Relaxed structures: R-3c GaF3(10-14) on Pm-3m KZnF3(110)

2 cells of GaF3(10-14) on 3 of KZnF3(110), with [20-2-1] along [1-11]; the film is strained by +2.3% and −1.6% in the plane and −0.5% along its normal. The learned potential PET-MAD placed the film on the substrate, for up to three pairs of terminations. DFT then relaxed up to 6 Å on each side of the interface, with the rest of the substrate held and the rest of the film rigid, and the same atoms of each slab alone.

The interface (147 F, 28 Ga, 21 K and 21 Zn atoms), relaxed in r2SCAN+rVV10:
217
Lattice="4.0344 5.7055 0 -8.0688 5.7055 0 0 0 51.2" pbc="T T F"
F -6.051 4.292 6.522
F -2.017 4.292 6.522
F 2.018 4.292 6.522
K -4.035 5.515 7.599
K -0.001 5.515 7.599
K -4.035 11.221 7.599
F -0.003 2.564 7.681
Zn -2.019 2.871 7.739
Zn 2.015 2.871 7.739
F -4.037 8.27 7.681
F -0.003 8.27 7.681
Zn -2.019 8.576 7.739
F -6.052 6.984 8.933
F -2.017 6.984 8.933
F 2.017 6.984 8.933
F -2.02 4.135 9.281
F 2.014 4.135 9.281
F -2.02 9.84 9.281
F 0 0.022 10.528
Zn -6.052 5.703 10.524
F -4.034 5.727 10.528
Zn -2.018 5.703 10.524
F 0 5.727 10.528
Zn 2.017 5.703 10.524
K 0 2.811 10.555
K -4.035 8.517 10.555
K 0 8.517 10.555
F -2.017 1.426 11.959
F -6.052 4.279 11.959
F -2.017 4.279 11.959
F 2.017 4.279 11.959
F -6.052 7.132 11.959
F -2.017 7.132 11.959
K 0 0 13.386
F -4.034 2.853 13.386
Zn -2.017 2.853 13.386
F 0 2.853 13.386
Zn 2.017 2.853 13.386
K -4.034 5.705 13.386
K 0 5.706 13.386
F -4.034 8.558 13.386
Zn -2.017 8.558 13.386
F -2.017 1.426 14.812
F -6.052 4.279 14.812
F -2.017 4.279 14.812
F 2.017 4.279 14.812
F -6.052 7.132 14.812
F -2.017 7.132 14.812
F 0 0 16.238
K -4.034 2.853 16.238
K 0 2.853 16.238
Zn -6.052 5.705 16.238
F -4.034 5.705 16.238
Zn -2.017 5.706 16.238
F 0 5.706 16.238
Zn 2.017 5.706 16.238
K -4.034 8.558 16.238
F -2.017 1.426 17.665
F -6.052 4.279 17.665
F -2.017 4.279 17.665
F 2.017 4.279 17.665
F -6.052 7.132 17.665
F -2.017 7.132 17.665
K 0 0 19.091
F -4.034 2.853 19.091
Zn -2.017 2.853 19.091
F 0 2.853 19.091
Zn 2.017 2.853 19.091
K -4.034 5.705 19.091
K 0 5.706 19.091
F -4.034 8.558 19.091
Zn -2.017 8.558 19.091
F -2.017 1.426 20.517
F -6.052 4.279 20.517
F -2.017 4.279 20.517
F 2.017 4.279 20.517
F -6.052 7.132 20.517
F -2.017 7.132 20.517
F -0.014 0.012 21.918
K -4.016 2.846 21.912
K -0.013 2.846 21.907
Zn -6.057 5.706 21.922
F -4.007 5.7 21.928
Zn -2 5.715 21.946
F -0.012 5.7 21.886
K -4.043 8.562 21.933
Zn 2 5.695 21.953
F 1.894 7.133 23.325
F -2.052 9.95 23.269
F -1.907 4.349 23.433
F 1.974 4.253 23.412
F -5.952 7.026 23.437
F -1.986 7.09 23.483
F -0.007 2.509 24.493
F -3.994 3.079 24.595
K -4.022 5.647 24.65
K 3.917 5.65 24.68
F -4.035 8.533 24.665
Zn -1.947 2.895 24.79
K 0.01 5.786 24.785
Zn -6.037 8.45 24.815
Zn -1.987 8.638 24.761
F -6.365 4.53 26.036
F 1.635 7.242 26.107
F 1.244 3.752 26.252
F -1.379 4.152 26.407
F -5.257 7.008 26.484
F -1.579 7.949 26.619
F 3.118 5.297 27.012
F -0.389 2.023 27.744
Ga 0.016 3.831 27.667
F -4.464 4.851 27.669
F 0.428 5.659 27.743
Ga -2.063 9.454 27.699
Ga 2.118 6.57 27.789
Ga -4.219 6.707 27.941
F -3.702 8.497 27.873
F -2.555 6.247 28.641
F -2.911 2.257 28.683
F -6.93 5.117 28.736
F 1.55 3.388 28.764
F -1.03 4.131 29.243
F -1.405 8.67 29.267
F 2.559 5.886 29.499
F -5.116 6.884 29.501
F -3.461 4.389 30.283
Ga -1.908 5.429 30.285
F -0.367 6.469 30.301
Ga 0.15 8.268 30.276
Ga -3.905 11.122 30.336
F 0.551 1.543 30.376
Ga -5.992 8.333 30.386
F -4.389 9.307 30.361
F -2.345 2.149 31.282
F 1.169 3.987 31.283
F -6.365 4.997 31.284
F -2.862 6.764 31.253
F -1.321 4.632 31.903
F -0.836 8.583 31.885
F 3.229 5.696 31.985
F -5.386 7.52 31.987
Ga -1.769 1.347 32.896
F -0.219 2.387 32.892
Ga -5.803 4.2 32.896
Ga 0.25 4.2 32.894
F -4.254 5.24 32.892
F 0.714 6.013 32.898
Ga -3.785 7.052 32.894
F -3.32 8.866 32.898
F -2.697 2.707 33.844
F 1.832 3.776 33.85
F -6.731 5.56 33.844
F -2.203 6.629 33.85
F -0.695 4.482 34.516
F 2.853 6.265 34.519
F -4.73 7.334 34.516
F -1.181 9.118 34.519
F 0.865 1.948 35.475
Ga -3.634 2.987 35.47
F -3.169 4.801 35.475
Ga -7.668 5.84 35.47
Ga -1.618 5.84 35.472
F -0.068 6.88 35.469
Ga -5.652 8.692 35.472
F -4.103 9.732 35.469
F -2.052 2.563 36.426
F 1.489 4.347 36.42
F -6.086 5.416 36.426
F -2.546 7.199 36.42
F -0.544 0.416 37.093
F -4.579 3.269 37.093
F -1.03 5.053 37.095
F -5.065 7.905 37.095
Ga -1.467 1.774 38.049
F 0.083 2.814 38.045
Ga -5.501 4.627 38.049
Ga 0.552 4.627 38.047
F -3.952 5.667 38.045
Ga -3.483 7.479 38.047
F 1.016 6.44 38.051
F -3.019 9.293 38.051
F -2.395 3.134 38.997
F 2.134 4.203 39.003
F -6.429 5.987 38.997
F -1.901 7.056 39.003
F -0.906 1 39.688
F -4.94 3.853 39.688
F -0.367 4.9 39.686
F -4.402 7.753 39.686
F 1.158 2.376 40.581
Ga -3.36 3.418 40.614
F -2.876 5.229 40.581
Ga -1.304 6.24 40.618
Ga -7.395 6.27 40.614
F 0.241 7.302 40.588
Ga -5.338 9.093 40.618
F -3.793 10.155 40.588
F -1.768 3.065 41.542
F -5.803 5.918 41.542
F 1.869 4.764 41.56
F -2.165 7.617 41.56
F -0.223 0.841 42.293
F -4.257 3.693 42.293
F -0.743 5.48 42.294
F -4.777 8.333 42.294
F 0.411 3.204 43.003
F -3.623 6.057 43.003
F 1.284 6.868 42.995
F -2.751 9.721 42.995
Ga -1.199 2.22 43.122
Ga 0.875 5.025 43.132
Ga -5.234 5.072 43.122
Ga -3.16 7.878 43.132
F -1.642 2.98 44.611
F -5.676 5.833 44.611
F 1.674 4.889 44.657
F -2.361 7.742 44.657

The strained slab of R-3c GaF3(10-14) alone (84 F and 28 Ga atoms), relaxed in r2SCAN+rVV10:
112
Lattice="4.0344 5.7055 0 -8.0688 5.7055 0 0 0 32" pbc="T T F"
F -0.848 3.974 6.886
F -1.644 8.796 6.883
F 2.532 5.754 7.021
F -5.068 6.865 7
Ga -0.054 3.813 8.411
Ga 2.029 6.597 8.444
Ga -4.131 6.678 8.439
Ga -2.039 9.495 8.412
F -0.475 1.972 8.539
F -4.506 4.826 8.528
F 0.404 5.635 8.529
F -3.634 8.484 8.546
F -2.996 2.29 9.236
F 1.564 3.35 9.249
F -2.486 6.208 9.236
F -7.047 5.161 9.251
F -1.053 4.074 9.979
F 2.561 5.784 10.042
F -5.086 6.91 10.033
F -1.454 8.634 9.976
F -3.465 4.386 10.947
Ga -1.924 5.451 10.911
F -0.359 6.468 10.948
Ga -5.958 8.304 10.932
Ga 0.133 8.275 10.912
Ga -3.901 11.128 10.936
F 0.565 1.537 10.964
F -4.387 9.317 10.964
F -2.867 6.788 11.849
F -2.328 2.126 11.851
F 1.17 3.941 11.853
F -6.356 4.982 11.852
F -1.331 4.647 12.534
F -0.822 8.562 12.536
F 3.22 5.703 12.561
F -5.375 7.505 12.558
Ga -1.77 1.347 13.488
F -0.221 2.387 13.484
Ga -5.805 4.199 13.488
Ga 0.249 4.199 13.486
F -4.255 5.239 13.484
F 0.713 6.013 13.49
Ga -3.786 7.052 13.486
F -3.322 8.866 13.49
F -2.698 2.707 14.436
F 1.83 3.776 14.442
F -6.732 5.559 14.436
F -2.204 6.628 14.442
F -0.697 4.481 15.108
F 2.852 6.265 15.111
F -4.731 7.334 15.108
F -1.183 9.118 15.111
F 0.864 1.948 16.067
Ga -3.635 2.986 16.062
F -3.171 4.8 16.067
Ga -7.669 5.839 16.062
Ga -1.619 5.839 16.064
F -0.07 6.879 16.061
Ga -5.654 8.692 16.064
F -4.104 9.732 16.061
F -2.053 2.563 17.018
F 1.487 4.346 17.012
F -6.087 5.416 17.018
F -2.547 7.199 17.012
F -0.546 0.416 17.685
F -4.58 3.268 17.685
F -1.032 5.052 17.687
F -5.066 7.905 17.687
Ga -1.468 1.774 18.641
F 0.081 2.814 18.637
Ga -5.503 4.626 18.641
Ga 0.55 4.626 18.639
F -3.953 5.666 18.637
F 1.015 6.44 18.643
Ga -3.484 7.479 18.639
F -3.02 9.293 18.643
F -2.396 3.134 19.589
F 2.132 4.203 19.595
F -6.431 5.986 19.589
F -1.902 7.055 19.595
F -0.907 0.999 20.28
F -4.941 3.852 20.28
F -0.369 4.9 20.278
F -4.403 7.753 20.278
F 1.157 2.376 21.173
Ga -3.362 3.417 21.206
F -2.878 5.229 21.173
Ga -1.305 6.24 21.21
Ga -7.396 6.27 21.206
F 0.24 7.302 21.18
Ga -5.34 9.093 21.21
F -3.795 10.154 21.18
F -1.769 3.065 22.134
F -5.804 5.918 22.134
F 1.868 4.764 22.152
F -2.166 7.617 22.152
F -0.224 0.84 22.885
F -4.258 3.693 22.885
F -0.744 5.48 22.886
F -4.778 8.333 22.886
F 0.41 3.204 23.595
F -3.624 6.057 23.595
F 1.283 6.868 23.587
F -2.752 9.721 23.587
Ga -1.201 2.219 23.714
Ga 0.873 5.025 23.724
Ga -5.235 5.072 23.714
Ga -3.161 7.878 23.724
F -1.643 2.98 25.203
F 1.672 4.888 25.249
F -5.677 5.833 25.203
F -2.362 7.741 25.249
